Relaxed structures from a DFT study of atomic H adsorbed on Rh(111) precovered with 1.9 acac per nm²

They can include metastable forms and reference structures, such as a clean host or a free molecule. Learned potentials proposed many of the starting structures, and made any amorphous part.

A slab (C15H22O6Rh100), relaxed in rev-vdW-DF2 with the first 50 atoms held:
143
Lattice="13.4753 0 0 -6.7377 11.67 0 0 0 25" pbc="T T F"
Rh 0 1.556 6
Rh 2.695 1.556 6
Rh 5.39 1.556 6
Rh 8.085 1.556 6
Rh 10.78 1.556 6
Rh -1.347 3.89 6
Rh 1.348 3.89 6
Rh 4.043 3.89 6
Rh 6.738 3.89 6
Rh 9.433 3.89 6
Rh -2.695 6.224 6
Rh 0 6.224 6
Rh 2.695 6.224 6
Rh 5.39 6.224 6
Rh 8.085 6.224 6
Rh -4.043 8.558 6
Rh -1.347 8.558 6
Rh 1.348 8.558 6
Rh 4.043 8.558 6
Rh 6.738 8.558 6
Rh -5.39 10.892 6
Rh -2.695 10.892 6
Rh 0 10.892 6
Rh 2.695 10.892 6
Rh 5.39 10.892 6
Rh 1.348 0.778 8.2
Rh 4.043 0.778 8.2
Rh 6.738 0.778 8.2
Rh 9.433 0.778 8.2
Rh 12.128 0.778 8.2
Rh 0 3.112 8.2
Rh 2.695 3.112 8.2
Rh 5.39 3.112 8.2
Rh 8.085 3.112 8.2
Rh 10.78 3.112 8.2
Rh -1.347 5.446 8.2
Rh 1.348 5.446 8.2
Rh 4.043 5.446 8.2
Rh 6.738 5.446 8.2
Rh 9.433 5.446 8.2
Rh -2.695 7.78 8.2
Rh 0 7.78 8.2
Rh 2.695 7.78 8.2
Rh 5.39 7.78 8.2
Rh 8.085 7.78 8.2
Rh -4.043 10.114 8.2
Rh -1.347 10.114 8.2
Rh 1.348 10.114 8.2
Rh 4.043 10.114 8.2
Rh 6.738 10.114 8.2
Rh -1.343 2.33 10.345
Rh 4.052 2.335 10.347
Rh 0.013 0.019 10.43
Rh 8.07 0.004 10.393
Rh 1.354 2.342 10.351
Rh 6.734 2.335 10.379
Rh 9.423 2.33 10.36
Rh -2.681 4.652 10.383
Rh 0.008 4.67 10.355
Rh 2.699 4.688 10.365
Rh 5.401 4.67 10.369
Rh 8.073 4.676 10.4
Rh -1.322 6.99 10.376
Rh 1.345 6.998 10.368
Rh 4.034 7.002 10.384
Rh 6.742 7.008 10.369
Rh 9.427 6.985 10.367
Rh -5.388 9.337 10.361
Rh -2.697 9.326 10.353
Rh -0.004 9.344 10.371
Rh 2.696 9.338 10.36
Rh 5.414 9.323 10.394
Rh -4.041 11.666 10.351
Rh -1.369 11.66 10.396
Rh 4.047 11.661 10.358
Rh 10.754 1.535 12.507
Rh 2.714 1.588 12.494
Rh 1.371 3.884 12.543
Rh 4.042 3.875 12.504
Rh 9.444 3.883 12.503
Rh -2.679 6.223 12.51
Rh 5.376 6.227 12.504
Rh -1.34 8.532 12.503
Rh 4.037 8.544 12.545
Rh 1.344 8.565 12.51
Rh 2.68 10.896 12.548
Rh 5.39 1.55 12.63
Rh -0.03 1.591 12.604
Rh 8.086 1.568 12.62
Rh -1.407 3.86 12.552
Rh 6.717 3.895 12.596
Rh 2.704 6.219 12.593
Rh 8.108 6.231 12.58
Rh -4.018 8.545 12.551
Rh -2.738 10.892 12.589
Rh -0.025 10.857 12.573
Rh 5.398 10.906 12.55
Rh -5.396 10.977 12.556
Rh 0.004 6.212 12.716
Rh 6.759 8.557 12.705
H 4.043 10.108 13.546
O -0.474 3.009 14.265
O -4.216 10.601 14.272
C 0.607 3.856 14.494
C -4.394 9.246 14.503
O -0.605 11.199 14.494
C 6.09 0.873 14.605
O 2.345 6.275 14.617
O 7.955 6.529 14.597
C 7.475 1.459 14.675
O 6.823 3.758 14.674
C 0.151 5.272 14.66
C 7.632 8.906 14.658
C 1.05 6.378 14.839
C 7.164 7.56 14.82
C 7.698 2.853 14.951
H 8.198 0.767 15.13
H -0.84 5.375 15.123
H 7.025 9.699 15.115
H 1.872 2.271 15.233
H 5.378 6.392 15.161
H 1.027 8.511 15.193
H -2.393 9.033 15.265
H 4.074 0.868 15.377
H 9.248 4.277 15.391
H 4.915 2.454 15.535
C 1.591 3.301 15.501
H 2.492 3.927 15.547
H -3.45 7.597 15.538
C -3.41 8.695 15.513
C 5.034 1.364 15.579
C 5.901 7.264 15.589
C 0.62 7.585 15.634
H 5.217 8.122 15.613
H 9.724 2.558 15.684
C 8.907 3.289 15.736
H -0.472 7.669 15.701
H 1.114 3.282 16.499
H -3.667 9.084 16.517
H 5.356 1.085 16.601
H 6.184 6.995 16.623
H 1.039 7.493 16.652
H 8.598 3.399 16.791

A slab (C15H22O6Rh100), relaxed in rev-vdW-DF2 with the first 50 atoms held:
143
Lattice="13.4753 0 0 -6.7377 11.67 0 0 0 25" pbc="T T F"
Rh 0 1.556 6
Rh 2.695 1.556 6
Rh 5.39 1.556 6
Rh 8.085 1.556 6
Rh 10.78 1.556 6
Rh -1.347 3.89 6
Rh 1.348 3.89 6
Rh 4.043 3.89 6
Rh 6.738 3.89 6
Rh 9.433 3.89 6
Rh -2.695 6.224 6
Rh 0 6.224 6
Rh 2.695 6.224 6
Rh 5.39 6.224 6
Rh 8.085 6.224 6
Rh -4.043 8.558 6
Rh -1.347 8.558 6
Rh 1.348 8.558 6
Rh 4.043 8.558 6
Rh 6.738 8.558 6
Rh -5.39 10.892 6
Rh -2.695 10.892 6
Rh 0 10.892 6
Rh 2.695 10.892 6
Rh 5.39 10.892 6
Rh 1.348 0.778 8.2
Rh 4.043 0.778 8.2
Rh 6.738 0.778 8.2
Rh 9.433 0.778 8.2
Rh 12.128 0.778 8.2
Rh 0 3.112 8.2
Rh 2.695 3.112 8.2
Rh 5.39 3.112 8.2
Rh 8.085 3.112 8.2
Rh 10.78 3.112 8.2
Rh -1.347 5.446 8.2
Rh 1.348 5.446 8.2
Rh 4.043 5.446 8.2
Rh 6.738 5.446 8.2
Rh 9.433 5.446 8.2
Rh -2.695 7.78 8.2
Rh 0 7.78 8.2
Rh 2.695 7.78 8.2
Rh 5.39 7.78 8.2
Rh 8.085 7.78 8.2
Rh -4.043 10.114 8.2
Rh -1.347 10.114 8.2
Rh 1.348 10.114 8.2
Rh 4.043 10.114 8.2
Rh 6.738 10.114 8.2
Rh 0.005 4.666 10.349
Rh 8.087 4.67 10.343
Rh 1.348 7.006 10.346
Rh 2.696 0.007 10.384
Rh 8.092 0.007 10.387
Rh 1.365 2.321 10.366
Rh 4.039 2.335 10.364
Rh 6.744 2.331 10.36
Rh 12.126 2.328 10.352
Rh 9.432 2.362 10.403
Rh -2.687 4.678 10.353
Rh 2.694 4.658 10.353
Rh 5.368 4.655 10.38
Rh -4.03 7.001 10.36
Rh -1.319 7.007 10.409
Rh 4.022 6.993 10.38
Rh 6.75 6.991 10.386
Rh -5.364 9.325 10.394
Rh -2.694 9.327 10.366
Rh -0.014 9.345 10.397
Rh 5.399 9.332 10.354
Rh 2.691 9.352 10.37
Rh -1.338 11.661 10.372
Rh 4.032 11.667 10.377
Rh 6.739 11.662 10.361
Rh -0.016 1.558 12.526
Rh 5.387 1.558 12.489
Rh 10.808 1.576 12.52
Rh -1.348 3.869 12.504
Rh 1.327 3.861 12.548
Rh 6.701 3.882 12.498
Rh 5.366 6.238 12.518
Rh 8.016 6.193 12.548
Rh 2.7 6.282 12.548
Rh 6.727 8.532 12.548
Rh 1.358 8.562 12.493
Rh 4.055 8.568 12.516
Rh -5.391 10.902 12.548
Rh -2.71 10.903 12.502
Rh 2.674 1.548 12.597
Rh 8.067 1.589 12.571
Rh 9.419 3.93 12.589
Rh -2.666 6.207 12.555
Rh 0.029 6.2 12.586
Rh -1.348 8.55 12.585
Rh -0.009 10.912 12.59
Rh 5.372 10.901 12.551
Rh 4.032 3.89 12.688
Rh -4.038 8.543 12.696
Rh 2.703 10.896 12.703
H 6.734 10.105 13.539
O 8.941 5.353 14.263
O 1.514 5.867 14.281
C 1.745 4.515 14.5
C -3.466 6.21 14.499
O 3.006 1.822 14.609
C 3.206 4.228 14.646
C -3.919 7.627 14.648
O -1.709 8.577 14.596
O 0.357 10.92 14.619
O 8.354 1.787 14.657
C 3.737 2.903 14.81
C -3.004 8.72 14.811
C 1.575 10.472 14.766
C 2.741 11.35 14.819
H 1.03 8.364 14.868
C 9.291 1.088 15.138
H 3.786 5.043 15.101
H 8.564 7.744 15.106
H 5.585 1.831 15.159
H -0.232 4.072 15.249
H -2.937 10.857 15.155
H -2.259 4.628 15.305
H 3.63 10.901 15.274
H 2.731 8.71 15.362
C 1.701 9.089 15.368
C 0.816 3.895 15.521
C -2.508 5.673 15.538
C 5.022 2.685 15.571
H 0.997 2.814 15.591
H 5.665 3.575 15.567
H -1.589 6.273 15.573
C -3.403 9.953 15.583
H -4.492 10.089 15.614
H 11.229 1.604 15.889
C 10.172 1.705 16.189
H 9.922 2.764 16.314
H 1.34 9.154 16.412
H 1.005 4.359 16.509
H -2.996 5.703 16.532
H 4.764 2.432 16.616
H -3.019 9.849 16.614
H 10.054 1.173 17.147

A slab (C15H22O6Rh100), relaxed in rev-vdW-DF2 with the first 50 atoms held:
143
Lattice="13.4753 0 0 -6.7377 11.67 0 0 0 25" pbc="T T F"
Rh 0 1.556 6
Rh 2.695 1.556 6
Rh 5.39 1.556 6
Rh 8.085 1.556 6
Rh 10.78 1.556 6
Rh -1.347 3.89 6
Rh 1.348 3.89 6
Rh 4.043 3.89 6
Rh 6.738 3.89 6
Rh 9.433 3.89 6
Rh -2.695 6.224 6
Rh 0 6.224 6
Rh 2.695 6.224 6
Rh 5.39 6.224 6
Rh 8.085 6.224 6
Rh -4.043 8.558 6
Rh -1.347 8.558 6
Rh 1.348 8.558 6
Rh 4.043 8.558 6
Rh 6.738 8.558 6
Rh -5.39 10.892 6
Rh -2.695 10.892 6
Rh 0 10.892 6
Rh 2.695 10.892 6
Rh 5.39 10.892 6
Rh 1.348 0.778 8.2
Rh 4.043 0.778 8.2
Rh 6.738 0.778 8.2
Rh 9.433 0.778 8.2
Rh 12.128 0.778 8.2
Rh 0 3.112 8.2
Rh 2.695 3.112 8.2
Rh 5.39 3.112 8.2
Rh 8.085 3.112 8.2
Rh 10.78 3.112 8.2
Rh -1.347 5.446 8.2
Rh 1.348 5.446 8.2
Rh 4.043 5.446 8.2
Rh 6.738 5.446 8.2
Rh 9.433 5.446 8.2
Rh -2.695 7.78 8.2
Rh 0 7.78 8.2
Rh 2.695 7.78 8.2
Rh 5.39 7.78 8.2
Rh 8.085 7.78 8.2
Rh -4.043 10.114 8.2
Rh -1.347 10.114 8.2
Rh 1.348 10.114 8.2
Rh 4.043 10.114 8.2
Rh 6.738 10.114 8.2
Rh 5.397 -0.001 10.35
Rh 8.085 0.003 10.35
Rh 9.441 2.34 10.35
Rh 1.347 6.997 10.333
Rh -5.387 9.331 10.347
Rh -4.039 11.667 10.348
Rh 10.787 0.005 10.354
Rh 13.469 0.001 10.367
Rh -1.325 2.33 10.361
Rh 1.36 2.321 10.409
Rh 4.05 2.34 10.356
Rh 6.766 2.342 10.408
Rh -2.69 4.68 10.373
Rh 0.019 4.662 10.351
Rh 2.72 4.671 10.425
Rh 5.386 4.662 10.378
Rh 8.07 4.66 10.383
Rh -4.027 6.992 10.37
Rh -1.348 7.01 10.365
Rh 4.033 7.004 10.373
Rh 6.731 7.001 10.358
Rh 0.003 9.324 10.391
Rh -2.676 9.352 10.425
Rh 2.693 9.355 10.39
Rh 5.383 9.362 10.39
Rh 2.643 1.509 12.547
Rh 5.394 1.54 12.532
Rh 10.777 1.59 12.543
Rh -1.363 3.89 12.507
Rh 1.342 3.883 12.515
Rh 9.43 3.899 12.505
Rh -0.037 6.19 12.546
Rh 5.384 6.224 12.531
Rh 8.073 6.231 12.523
Rh 1.36 8.54 12.538
Rh -4.075 8.557 12.509
Rh 4.034 8.587 12.53
Rh 6.757 8.562 12.545
Rh -5.415 10.852 12.492
Rh -0.037 10.869 12.508
Rh 2.638 10.874 12.54
Rh 8.095 1.526 12.589
Rh -0.021 1.58 12.593
Rh 6.749 3.88 12.601
Rh -2.717 6.22 12.606
Rh 2.629 6.23 12.61
Rh -2.716 10.911 12.593
Rh 4.035 3.887 12.712
Rh -1.366 8.538 12.73
Rh 5.377 10.923 12.71
H 5.397 7.816 13.525
O 9.091 0.428 14.265
O 3.578 0.643 14.272
O 1.683 7.342 14.287
C 10.363 0.941 14.495
C 4.651 1.501 14.489
C 0.403 6.831 14.496
O -0.155 1.254 14.611
O 6.365 3.939 14.616
O -2.564 6.549 14.622
C 4.183 2.913 14.651
C -0.59 7.939 14.669
C 4.629 11.512 14.659
C 12.772 0.075 14.835
C -2 7.724 14.84
C 5.071 4.023 14.851
H 3.188 3.002 15.11
H -0.175 8.846 15.132
H 4.226 10.597 15.116
H 9.629 2.843 15.22
H 1.066 4.891 15.194
H -3.854 8.74 15.246
H -5.57 10.756 15.233
H -0.73 11.633 15.175
H 5.129 6.116 15.357
C 5.66 0.963 15.481
C 10.374 2.079 15.493
H 11.369 2.542 15.541
C 0.368 5.69 15.492
H 6.529 1.63 15.553
H -0.645 5.271 15.561
C -2.827 8.694 15.646
H 6.458 9.765 15.632
C 6.877 10.78 15.63
C 4.634 5.194 15.694
H 3.546 5.338 15.676
H -2.399 9.704 15.658
H 5.181 0.879 16.475
H 10.114 1.683 16.492
H 0.671 6.069 16.486
H 4.954 5.001 16.734
H -2.893 8.313 16.682
H 6.935 11.15 16.669

A slab (C15H22O6Rh100), relaxed in rev-vdW-DF2 with the first 50 atoms held:
143
Lattice="13.4753 0 0 -6.7377 11.67 0 0 0 25" pbc="T T F"
Rh 0 1.556 6
Rh 2.695 1.556 6
Rh 5.39 1.556 6
Rh 8.085 1.556 6
Rh 10.78 1.556 6
Rh -1.347 3.89 6
Rh 1.348 3.89 6
Rh 4.043 3.89 6
Rh 6.738 3.89 6
Rh 9.433 3.89 6
Rh -2.695 6.224 6
Rh 0 6.224 6
Rh 2.695 6.224 6
Rh 5.39 6.224 6
Rh 8.085 6.224 6
Rh -4.043 8.558 6
Rh -1.347 8.558 6
Rh 1.348 8.558 6
Rh 4.043 8.558 6
Rh 6.738 8.558 6
Rh -5.39 10.892 6
Rh -2.695 10.892 6
Rh 0 10.892 6
Rh 2.695 10.892 6
Rh 5.39 10.892 6
Rh 1.348 0.778 8.2
Rh 4.043 0.778 8.2
Rh 6.738 0.778 8.2
Rh 9.433 0.778 8.2
Rh 12.128 0.778 8.2
Rh 0 3.112 8.2
Rh 2.695 3.112 8.2
Rh 5.39 3.112 8.2
Rh 8.085 3.112 8.2
Rh 10.78 3.112 8.2
Rh -1.347 5.446 8.2
Rh 1.348 5.446 8.2
Rh 4.043 5.446 8.2
Rh 6.738 5.446 8.2
Rh 9.433 5.446 8.2
Rh -2.695 7.78 8.2
Rh 0 7.78 8.2
Rh 2.695 7.78 8.2
Rh 5.39 7.78 8.2
Rh 8.085 7.78 8.2
Rh -4.043 10.114 8.2
Rh -1.347 10.114 8.2
Rh 1.348 10.114 8.2
Rh 4.043 10.114 8.2
Rh 6.738 10.114 8.2
Rh 12.128 2.322 10.343
Rh -2.695 4.675 10.348
Rh 0.008 4.658 10.345
Rh 1.346 7.005 10.342
Rh 2.696 0.009 10.383
Rh 8.083 0.001 10.394
Rh 1.367 2.319 10.361
Rh 4.042 2.339 10.369
Rh 6.746 2.334 10.369
Rh 9.424 2.356 10.406
Rh 2.697 4.659 10.354
Rh 5.368 4.656 10.387
Rh 8.079 4.68 10.364
Rh -4.039 7 10.361
Rh -1.338 6.986 10.425
Rh 4.023 6.993 10.386
Rh 6.731 7 10.351
Rh -5.375 9.329 10.376
Rh -2.707 9.327 10.371
Rh -0.029 9.33 10.406
Rh 2.686 9.347 10.369
Rh 5.392 9.331 10.355
Rh -1.345 11.662 10.373
Rh 4.03 11.662 10.371
Rh 6.737 11.661 10.356
Rh -0.009 1.552 12.517
Rh 5.392 1.568 12.498
Rh 10.817 1.556 12.512
Rh -1.326 3.842 12.494
Rh 1.336 3.862 12.539
Rh 6.722 3.901 12.512
Rh -2.619 6.158 12.529
Rh 5.393 6.231 12.523
Rh 2.711 6.288 12.548
Rh 6.714 8.537 12.535
Rh 1.357 8.568 12.5
Rh 4.05 8.567 12.52
Rh -5.387 10.896 12.544
Rh -2.71 10.904 12.509
Rh 5.372 10.901 12.549
Rh 2.675 1.547 12.591
Rh 8.074 1.592 12.584
Rh 9.458 3.913 12.577
Rh 0.056 6.205 12.581
Rh 8.06 6.223 12.6
Rh -1.365 8.524 12.591
Rh -0.03 10.901 12.588
Rh 2.709 10.893 12.642
Rh 4.033 3.891 12.711
Rh -4.066 8.556 12.666
H 6.721 10.119 13.534
O 9.993 5.39 14.297
O 1.498 5.894 14.261
C 1.694 4.535 14.489
O -1.968 8.008 14.513
O 2.926 1.821 14.611
C 8.909 6.179 14.563
O 8.306 1.622 14.692
C 3.15 4.223 14.659
C -4.394 7.647 14.657
C -3.201 8.473 14.709
O 0.107 10.851 14.693
C 3.662 2.893 14.832
C 2.506 11.076 14.811
C 1.253 10.337 14.937
C 9.276 0.852 14.995
H 3.733 5.03 15.124
H 8.207 8.124 15.112
H -2.561 10.512 15.051
H 5.517 1.83 15.185
H -0.313 4.234 15.228
H 3.369 10.556 15.241
H 7.762 4.499 15.271
H 0.44 8.37 15.309
H 10.58 2.495 15.484
H 0.81 2.866 15.538
C 0.719 3.959 15.494
H 2.238 8.463 15.464
C -3.275 9.78 15.471
H -4.284 10.215 15.467
H 11.353 0.873 15.64
C 4.927 2.656 15.618
C 7.951 5.547 15.552
H 6.997 6.091 15.59
C 1.289 8.993 15.622
H 5.554 3.556 15.673
C 10.425 1.446 15.772
H 0.942 4.379 16.494
H -2.964 9.595 16.515
H 4.643 2.352 16.642
H 8.409 5.558 16.558
H 1.18 9.181 16.707
H 10.155 1.42 16.844
